Relaxed crystal structures

Ni4Al3Si (Im-3m), relaxed in r2SCAN:
{"group": "Im-3m", "cell": {"a": 5.676}, "sites": [["Si", "2a", 0, 0, 0], ["Al", "6b", 0, 0.5, 0.5], ["Ni", "8c", 0.25, 0.25, 0.25]]}

Ni5Al2Si (I4/mmm), relaxed in r2SCAN:
{"group": "I4/mmm", "cell": {"a": 5.38, "c": 6.125}, "sites": [["Si", "2a", 0, 0, 0], ["Ni", "2b", 0, 0, 0.5], ["Al", "4c", 0, 0.5, 0], ["Ni", "8f", 0.25, 0.25, 0.25]]}

Co2NiAl (F-43m), relaxed in r2SCAN:
{"group": "F-43m", "cell": {"a": 5.651}, "sites": [["Al", "4a", 0, 0, 0], ["Co", "4b", 0.5, 0.5, 0.5], ["Co", "4c", 0.25, 0.25, 0.25], ["Ni", "4d", 0.75, 0.75, 0.75]]}
